Relaxed surfaces of Sr4In2N (I41/amd)

Miller indices refer to the conventional cell with roughly a = 5.2 Å, c = 30.7 Å. A slab's termination, or an adsorbate's site, needn't be the most stable one. Unless it was free, the lattice is the bulk crystal's, which may come from another functional.

A (101) slab (8 In, 4 N and 16 Sr atoms), relaxed in r2SCAN with the first 12 atoms held:
28
Lattice="5.2389 0 0 -2.6194 15.5561 0 0 0 25.2842" pbc="T T F"
Sr 1.31 3.328 10.704
In 3.929 6.101 11.178
Sr 1.31 8.416 11.573
Sr -1.31 10.886 11.995
N 1.31 10.895 11.997
Sr 1.31 13.375 12.42
Sr 1.31 0.417 12.864
N 1.31 2.897 13.288
Sr 3.929 2.906 13.289
Sr 1.31 5.376 13.711
In 3.929 7.691 14.107
Sr 1.31 10.463 14.58
Sr 1.31 1.219 7.802
N 1.31 3.673 8.243
Sr 3.929 3.756 8.176
Sr 1.31 6.241 8.405
In -1.31 8.463 9.294
Sr 1.31 11.326 9.418
In 3.929 0.442 10.049
In -1.31 14.031 10.057
In -1.31 13.35 15.235
In 1.31 15.317 15.227
Sr 1.31 2.466 15.866
In 3.929 5.328 15.99
Sr 1.31 7.551 16.879
N 1.31 10.118 17.042
Sr -1.31 10.036 17.108
Sr 1.31 12.573 17.482

A (103) slab (12 In, 6 N and 24 Sr atoms), relaxed in r2SCAN with the first 17 atoms held:
42
Lattice="5.2389 0 0 -2.6194 17.2303 0 0 0 29.3728" pbc="T T F"
Sr 1.31 10.243 12.348
Sr -1.31 16.014 12.362
In 3.929 4.712 12.457
N 1.31 1.022 13.509
Sr 3.929 1.031 13.514
Sr 1.31 6.802 13.528
In -1.31 12.729 13.622
In 1.31 14.563 14.562
Sr 1.31 3.261 14.657
Sr -1.31 9.032 14.671
N 1.31 9.04 14.675
In 3.929 5.351 15.728
Sr 1.31 11.279 15.822
Sr -1.31 17.05 15.836
Sr 1.31 7.854 17.01
Sr -1.31 13.625 17.025
In 3.929 2.322 17.119
Sr 1.31 1.498 7.642
Sr 1.31 9.969 8.195
In 3.929 7.919 8.548
N 1.31 3.504 8.932
Sr 3.929 3.75 8.898
In -1.31 15.619 9.146
In 3.929 0.062 9.574
Sr 1.31 5.916 9.632
N 1.31 11.404 10.084
Sr -1.31 11.342 10.184
Sr 1.31 13.756 10.635
Sr 1.31 2.359 11.154
In 3.929 7.633 11.358
Sr 1.31 4.403 18.059
Sr 1.31 15.807 18.277
In -1.31 10.346 18.452
N -1.31 15.689 18.579
In 1.31 12.18 19.081
Sr 3.929 6.626 19.239
N 1.31 6.664 19.522
Sr 1.31 0.835 19.597
In 3.929 3.082 20.058
Sr -1.31 14.02 20.434
Sr 1.31 8.979 20.547
Sr 1.31 5.092 21.463

A (001) slab (4 In, 2 N and 8 Sr atoms), relaxed in r2SCAN with the first 5 atoms held:
14
Lattice="5.2389 0 0 0 5.2389 0 0 0 28.228" pbc="T T F"
In 2.619 1.31 12.573
Sr 0 3.929 12.861
Sr 0 1.31 15.386
N 0 3.929 15.376
Sr 2.619 3.929 15.367
Sr 2.619 1.31 7.669
Sr 0 3.929 7.687
N 0 1.31 7.866
Sr 0 1.31 10.261
In 2.619 3.929 10.492
Sr 0 3.929 17.88
In 2.619 1.31 18.16
In 0 1.31 20.075
Sr 2.619 3.929 20.707

A (100) slab (16 In, 8 N and 32 Sr atoms), relaxed in r2SCAN with the first 28 atoms held:
56
Lattice="5.2389 0 0 0 30.668 0 0 0 23.2583" pbc="T T F"
In 1.31 1.03 10.319
Sr 3.929 3.824 10.319
In 1.31 6.637 10.319
Sr 3.929 8.985 10.319
Sr 1.31 11.491 10.319
N 3.929 11.5 10.319
Sr 3.929 14.016 10.319
Sr 1.31 16.652 10.319
N 1.31 19.167 10.319
Sr 3.929 19.177 10.319
Sr 1.31 21.683 10.319
In 3.929 24.031 10.319
Sr 1.31 26.844 10.319
In 3.929 29.638 10.319
Sr 3.929 1.318 12.939
Sr 1.31 3.843 12.939
N 3.929 3.833 12.939
Sr 3.929 6.349 12.939
In 1.31 8.697 12.939
Sr 3.929 11.51 12.939
In 1.31 14.304 12.939
In 3.929 16.364 12.939
Sr 1.31 19.158 12.939
In 3.929 21.971 12.939
Sr 1.31 24.319 12.939
N 1.31 26.834 12.939
Sr 3.929 26.825 12.939
Sr 1.31 29.35 12.939
Sr 3.929 6.417 7.519
Sr 1.31 24.25 7.519
Sr 3.929 1.498 7.637
Sr 1.31 29.17 7.637
Sr 3.929 11.478 7.729
Sr 1.31 19.189 7.729
N 3.929 3.929 7.829
Sr 1.31 3.982 7.772
N 1.31 26.739 7.829
Sr 3.929 26.686 7.772
In 1.31 14.367 7.919
In 3.929 16.301 7.919
In 1.31 8.665 8.081
In 3.929 22.003 8.081
In 1.31 6.669 15.178
In 3.929 23.999 15.178
In 1.31 0.967 15.34
In 3.929 29.701 15.34
N 3.929 11.405 15.429
N 1.31 19.263 15.429
Sr 3.929 3.855 15.529
Sr 1.31 11.352 15.486
Sr 3.929 19.316 15.486
Sr 1.31 26.812 15.529
Sr 3.929 13.836 15.622
Sr 1.31 16.832 15.622
Sr 3.929 8.916 15.74
Sr 1.31 21.751 15.74

A (102) slab (20 In, 10 N and 40 Sr atoms), relaxed in r2SCAN with the first 28 atoms held:
70
Lattice="5.2389 0 0 0 32.4084 0 0 0 29.3633" pbc="T T F"
Sr 1.31 2.62 12.564
Sr 1.31 10.723 12.564
In 1.31 19.097 12.658
In 1.31 27.199 12.658
In 3.929 4.843 13.324
In 3.929 29.149 13.324
Sr 3.929 13.217 13.417
Sr 3.929 21.319 13.417
Sr 1.31 7.504 14.233
Sr 1.31 15.606 14.233
N 3.929 15.597 14.23
Sr 1.31 23.691 14.227
N 3.929 23.7 14.23
Sr 1.31 31.793 14.227
Sr 3.929 17.978 15.043
Sr 3.929 26.08 15.043
In 3.929 2.046 15.136
In 3.929 10.148 15.136
In 1.31 12.098 15.803
In 1.31 20.2 15.803
Sr 1.31 4.268 15.896
Sr 1.31 28.575 15.896
N 1.31 6.649 16.709
Sr 3.929 6.64 16.706
Sr 3.929 14.742 16.706
Sr 3.929 22.862 16.712
N 1.31 30.955 16.709
Sr 3.929 30.964 16.712
Sr 3.929 23.466 7.712
In 1.31 21.45 8.309
Sr 3.929 14.837 8.518
Sr 1.31 17.361 9.134
Sr 1.31 9.897 9.243
N 3.929 17.129 9.342
N 3.929 25.243 9.367
Sr 1.31 25.024 9.48
Sr 3.929 19.667 9.719
Sr 3.929 27.545 10.059
In 3.929 11.84 10.331
Sr 1.31 6.11 10.498
In 3.929 3.981 10.605
In 1.31 13.732 10.634
Sr 1.31 30.425 10.946
In 1.31 21.805 11.145
N 1.31 8.486 11.313
Sr 3.929 0.458 11.58
Sr 3.929 8.391 11.641
Sr 3.929 16.517 11.741
Sr 3.929 24.294 11.704
N 1.31 0.189 11.91
Sr 1.31 9.035 17.444
In 1.31 17.239 17.417
Sr 1.31 0.96 17.654
In 3.929 3.282 17.924
In 1.31 25.66 17.852
In 3.929 27.584 18.099
Sr 3.929 11.563 18.218
Sr 3.929 19.735 18.59
N 3.929 22.258 19.115
Sr 1.31 29.64 19.104
Sr 1.31 5.834 19.172
Sr 1.31 13.849 19.303
Sr 1.31 21.999 19.417
N 3.929 13.719 19.601
In 3.929 8.595 19.873
Sr 3.929 24.548 19.929
In 1.31 18.145 20.132
Sr 3.929 16.077 20.511
In 1.31 10.212 20.558
Sr 3.929 12.216 21.602
